Relaxed surfaces of MoNb2Se (P4/nmm)

Miller indices refer to the conventional cell with roughly a = 3.3 Å, c = 13.5 Å. A slab's termination, or an adsorbate's site, needn't be the most stable one. Unless it was free, the lattice is the bulk crystal's, which may come from another functional.

A (001) slab (2 Mo, 4 Nb and 2 Se atoms), relaxed in r2SCAN:
8
Lattice="3.3185 0 0 0 3.3185 0 0 0 25.1899" pbc="T T F"
Se 2.489 2.489 7.389
Nb 0.83 0.83 8.611
Nb 2.489 2.489 10.277
Mo 0.83 0.83 11.823
Mo 2.489 2.489 13.367
Nb 0.83 0.83 14.913
Nb 2.489 2.489 16.579
Se 0.83 0.83 17.8
